Relaxed structures from a DFT study of these cases:
- the etch step (*Si)SiCl3 + Cl2(g) → *SiCl + SiCl4(g) (Cl2 breaking the last Si-Si back bond; once the site has reacted with 2 Cl2; Ge in place of one of the site's Si neighbours) on Si(100)-(2×1), with one Cl on each dimer atom
- the etch step Cl2(g) → Cl (held as an anion, near the surface but with no covalent bond to it) + Cl (on a further Si and a further Si), with the surface's Si-Si parted (the first reaction of Cl2 near the Si-Si back bond of (*Si)SiCl3; once the site has reacted with 2 Cl2; Ge in place of one of the site's Si neighbours) on Si(100)-(2×1), with one Cl on each dimer atom

They can include metastable forms and reference structures, such as a clean host or a free molecule. Learned potentials proposed many of the starting structures, and made any amorphous part.

A slab (Cl14GeH16Si55), relaxed in r2SCAN+rVV10 with the first 32 atoms held:
86
Lattice="10.8715 0 0 0 10.8715 0 0 0 30" pbc="T T F"
H 0.805 0.805 6.004
H 6.24 0.804 6
H 1.913 1.913 6.004
H 7.35 1.914 6
H 3.523 3.523 6.004
H 8.958 3.522 6
H 4.63 4.63 6.004
H 10.068 4.632 6
H 0.804 6.24 6
H 6.241 6.241 6.004
H 1.914 7.35 6
H 7.348 7.348 6.004
H 3.522 8.958 6
H 8.959 8.959 6.004
H 4.632 10.068 6
H 10.066 10.066 6.004
Si 0 0 6.927
Si 5.436 0 6.927
Si 2.718 2.718 6.927
Si 8.154 2.718 6.927
Si 0 5.436 6.927
Si 5.436 5.436 6.927
Si 2.718 8.154 6.927
Si 8.154 8.154 6.927
Si 4.077 1.359 8.286
Si 9.513 1.359 8.286
Si 1.359 4.077 8.286
Si 6.795 4.077 8.286
Si 4.077 6.795 8.286
Si 9.513 6.795 8.286
Si 1.359 9.513 8.286
Si 6.795 9.513 8.286
Si 8.146 0.022 9.638
Si 5.459 2.714 9.65
Si 10.858 2.724 9.633
Si 8.101 5.448 9.626
Si 2.709 5.46 9.648
Si 0.058 8.125 9.641
Si 5.408 8.154 9.641
Si 2.745 10.843 9.668
Si 9.568 9.531 10.894
Si 1.396 1.398 10.964
Si 9.413 4.043 10.951
Si 4.128 4.142 10.955
Si 6.741 6.801 10.997
Si 6.782 1.347 11.059
Si 1.408 6.802 11.096
Si 4.055 9.428 11.086
Si 10.731 5.444 12.234
Si 8.181 8.196 12.188
Si 2.823 2.77 12.276
Si 0.064 10.858 12.26
Si 5.383 5.471 12.435
Si 5.447 10.791 12.396
Si 8.133 2.713 12.453
Si 2.783 8.085 12.629
Ge 1.138 3.945 13.533
Si 9.451 6.85 13.605
Si 4.033 1.295 13.65
Si 9.566 1.269 13.669
Si 6.951 9.502 13.678
Si 6.76 4.143 13.777
Si 1.33 9.55 13.788
Si 4.238 6.783 14.099
Si 0.439 2.151 14.918
Si 7.772 5.931 14.947
Si 10.364 8.595 14.884
Si 8.756 10.361 14.919
Si 2.205 0.529 14.957
Si 5.294 2.728 14.965
Cl 1.294 5.673 14.986
Si 6.203 7.765 15.003
Cl 3.584 3.545 15.848
Si 3.516 6.249 16.397
Cl 6.298 1.846 16.497
Cl 3.079 8.258 16.605
Cl 0.057 2.808 16.812
Cl 8.529 5.34 16.762
Cl 10.657 8.083 16.849
Cl 6.272 8.727 16.837
Cl 8.782 0.004 16.915
Cl 2.678 0.403 16.956
Cl 5.31 5.774 17.341
Cl 2.258 5.499 17.9
Cl 2.15 7.815 19.923
Cl 2.157 9.443 21.088

A slab (Cl14GeH16Si55), relaxed in r2SCAN+rVV10 with the first 32 atoms held:
86
Lattice="10.8715 0 0 0 10.8715 0 0 0 30" pbc="T T F"
H 0.805 0.805 6.004
H 6.24 0.804 6
H 1.913 1.913 6.004
H 7.35 1.914 6
H 3.523 3.523 6.004
H 8.958 3.522 6
H 4.63 4.63 6.004
H 10.068 4.632 6
H 0.804 6.24 6
H 6.241 6.241 6.004
H 1.914 7.35 6
H 7.348 7.348 6.004
H 3.522 8.958 6
H 8.959 8.959 6.004
H 4.632 10.068 6
H 10.066 10.066 6.004
Si 0 0 6.927
Si 5.436 0 6.927
Si 2.718 2.718 6.927
Si 8.154 2.718 6.927
Si 0 5.436 6.927
Si 5.436 5.436 6.927
Si 2.718 8.154 6.927
Si 8.154 8.154 6.927
Si 4.077 1.359 8.286
Si 9.513 1.359 8.286
Si 1.359 4.077 8.286
Si 6.795 4.077 8.286
Si 4.077 6.795 8.286
Si 9.513 6.795 8.286
Si 1.359 9.513 8.286
Si 6.795 9.513 8.286
Si 8.146 0.022 9.637
Si 10.857 2.725 9.632
Si 8.098 5.449 9.628
Si 2.71 5.461 9.647
Si 0.059 8.125 9.64
Si 5.408 8.153 9.642
Si 5.458 2.716 9.65
Si 2.744 10.843 9.669
Si 9.413 4.044 10.949
Si 9.567 9.531 10.892
Si 1.396 1.4 10.963
Si 4.129 4.145 10.958
Si 6.738 6.801 11.002
Si 6.782 1.347 11.057
Si 1.41 6.803 11.096
Si 4.054 9.426 11.086
Si 10.733 5.446 12.232
Si 8.18 8.198 12.188
Si 2.821 2.774 12.274
Si 0.062 10.86 12.256
Si 5.377 5.472 12.447
Si 5.448 10.789 12.392
Si 8.133 2.713 12.45
Si 2.784 8.084 12.633
Ge 1.139 3.952 13.535
Si 4.034 1.295 13.641
Si 9.453 6.851 13.599
Si 9.565 1.271 13.667
Si 6.951 9.503 13.678
Si 6.761 4.138 13.778
Si 1.327 9.552 13.783
Si 4.231 6.786 14.119
Si 2.202 0.533 14.945
Si 0.438 2.155 14.911
Si 7.778 5.927 14.939
Si 10.362 8.598 14.878
Si 8.754 10.365 14.918
Si 5.291 2.722 14.964
Cl 1.291 5.674 14.992
Si 6.211 7.76 15.002
Cl 3.576 3.545 15.826
Si 3.534 6.253 16.433
Cl 6.278 1.836 16.505
Cl 3.113 8.26 16.686
Cl 0.061 2.804 16.81
Cl 8.548 5.342 16.751
Cl 10.663 8.087 16.842
Cl 6.305 8.7 16.845
Cl 8.785 0.01 16.915
Cl 2.681 0.408 16.942
Cl 5.352 5.731 17.318
Cl 2.294 5.49 17.917
Cl 4.565 7.954 20.005
Cl 3.822 9.798 20.106

A slab (Cl14GeH16Si55), relaxed in r2SCAN+rVV10 with the first 32 atoms held:
86
Lattice="10.8715 0 0 0 10.8715 0 0 0 30" pbc="T T F"
H 0.805 0.805 6.004
H 6.24 0.804 6
H 1.913 1.913 6.004
H 7.35 1.914 6
H 3.523 3.523 6.004
H 8.958 3.522 6
H 4.63 4.63 6.004
H 10.068 4.632 6
H 0.804 6.24 6
H 6.241 6.241 6.004
H 1.914 7.35 6
H 7.348 7.348 6.004
H 3.522 8.958 6
H 8.959 8.959 6.004
H 4.632 10.068 6
H 10.066 10.066 6.004
Si 0 0 6.927
Si 5.436 0 6.927
Si 2.718 2.718 6.927
Si 8.154 2.718 6.927
Si 0 5.436 6.927
Si 5.436 5.436 6.927
Si 2.718 8.154 6.927
Si 8.154 8.154 6.927
Si 4.077 1.359 8.286
Si 9.513 1.359 8.286
Si 1.359 4.077 8.286
Si 6.795 4.077 8.286
Si 4.077 6.795 8.286
Si 9.513 6.795 8.286
Si 1.359 9.513 8.286
Si 6.795 9.513 8.286
Si 8.146 0.022 9.638
Si 5.459 2.714 9.65
Si 10.858 2.724 9.633
Si 8.102 5.447 9.627
Si 2.709 5.46 9.647
Si 0.058 8.125 9.64
Si 5.408 8.154 9.641
Si 2.745 10.844 9.669
Si 9.568 9.531 10.894
Si 1.396 1.399 10.965
Si 9.414 4.042 10.953
Si 4.128 4.141 10.955
Si 6.742 6.8 10.996
Si 6.782 1.348 11.06
Si 1.408 6.803 11.095
Si 4.055 9.428 11.086
Si 10.733 5.444 12.235
Si 8.181 8.196 12.187
Si 2.823 2.772 12.277
Si 0.064 10.858 12.261
Si 5.382 5.47 12.434
Si 5.447 10.791 12.396
Si 8.133 2.713 12.455
Si 2.784 8.084 12.627
Ge 1.14 3.947 13.538
Si 4.034 1.296 13.649
Si 9.45 6.849 13.602
Si 9.566 1.27 13.671
Si 6.95 9.501 13.677
Si 6.758 4.142 13.779
Si 1.331 9.549 13.787
Si 4.233 6.778 14.098
Si 0.44 2.151 14.919
Si 7.771 5.931 14.946
Si 10.363 8.595 14.879
Si 8.755 10.36 14.917
Si 2.206 0.529 14.954
Si 5.291 2.727 14.969
Cl 1.29 5.666 15
Si 6.198 7.763 14.999
Cl 3.584 3.544 15.856
Si 3.511 6.251 16.401
Cl 6.293 1.838 16.499
Cl 3.067 8.264 16.578
Cl 0.065 2.804 16.816
Cl 8.536 5.332 16.755
Cl 10.65 8.076 16.845
Cl 6.256 8.74 16.828
Cl 8.786 0.001 16.916
Cl 2.68 0.402 16.953
Cl 5.326 5.776 17.316
Cl 2.283 5.527 17.917
Cl 1.988 8.939 19.941
Cl 3.95 8.606 19.988

A slab (Cl14GeH16Si55), relaxed in r2SCAN+rVV10 with the first 32 atoms held:
86
Lattice="10.8715 0 0 0 10.8715 0 0 0 30" pbc="T T F"
H 0.805 0.805 6.004
H 6.24 0.804 6
H 1.913 1.913 6.004
H 7.35 1.914 6
H 3.523 3.523 6.004
H 8.958 3.522 6
H 4.63 4.63 6.004
H 10.068 4.632 6
H 0.804 6.24 6
H 6.241 6.241 6.004
H 1.914 7.35 6
H 7.348 7.348 6.004
H 3.522 8.958 6
H 8.959 8.959 6.004
H 4.632 10.068 6
H 10.066 10.066 6.004
Si 0 0 6.927
Si 5.436 0 6.927
Si 2.718 2.718 6.927
Si 8.154 2.718 6.927
Si 0 5.436 6.927
Si 5.436 5.436 6.927
Si 2.718 8.154 6.927
Si 8.154 8.154 6.927
Si 4.077 1.359 8.286
Si 9.513 1.359 8.286
Si 1.359 4.077 8.286
Si 6.795 4.077 8.286
Si 4.077 6.795 8.286
Si 9.513 6.795 8.286
Si 1.359 9.513 8.286
Si 6.795 9.513 8.286
Si 8.146 0.022 9.636
Si 10.858 2.724 9.63
Si 8.096 5.45 9.628
Si 2.712 5.459 9.648
Si 0.06 8.125 9.64
Si 5.408 8.153 9.643
Si 5.458 2.716 9.651
Si 2.746 10.842 9.669
Si 9.412 4.043 10.945
Si 9.568 9.531 10.89
Si 1.398 1.4 10.961
Si 4.13 4.144 10.961
Si 6.736 6.801 11.006
Si 6.781 1.345 11.056
Si 1.414 6.804 11.096
Si 4.056 9.425 11.088
Si 10.734 5.444 12.223
Si 8.183 8.199 12.187
Si 2.822 2.771 12.276
Si 0.063 10.862 12.253
Si 8.133 2.71 12.445
Si 5.447 10.788 12.396
Si 5.375 5.472 12.454
Si 2.788 8.085 12.637
Ge 1.139 3.954 13.528
Si 4.035 1.294 13.648
Si 9.459 6.849 13.594
Si 9.564 1.27 13.663
Si 6.954 9.504 13.68
Si 6.763 4.131 13.774
Si 1.328 9.554 13.78
Si 4.235 6.792 14.135
Si 2.194 0.538 14.944
Si 0.433 2.163 14.906
Si 7.789 5.915 14.93
Si 10.367 8.596 14.875
Si 8.76 10.363 14.919
Si 5.296 2.721 14.966
Cl 1.296 5.677 14.971
Si 6.23 7.75 14.997
Cl 3.591 3.552 15.833
Cl 6.29 1.826 16.496
Si 3.565 6.285 16.464
Cl 8.556 5.343 16.746
Cl 3.173 8.294 16.736
Cl 0.055 2.82 16.801
Cl 10.693 8.086 16.835
Cl 6.385 8.663 16.848
Cl 8.802 0.015 16.914
Cl 2.629 0.428 16.958
Cl 5.356 5.732 17.359
Cl 2.28 5.515 17.901
Cl 4.981 10.729 19.35
Cl 6.759 10.22 20.09
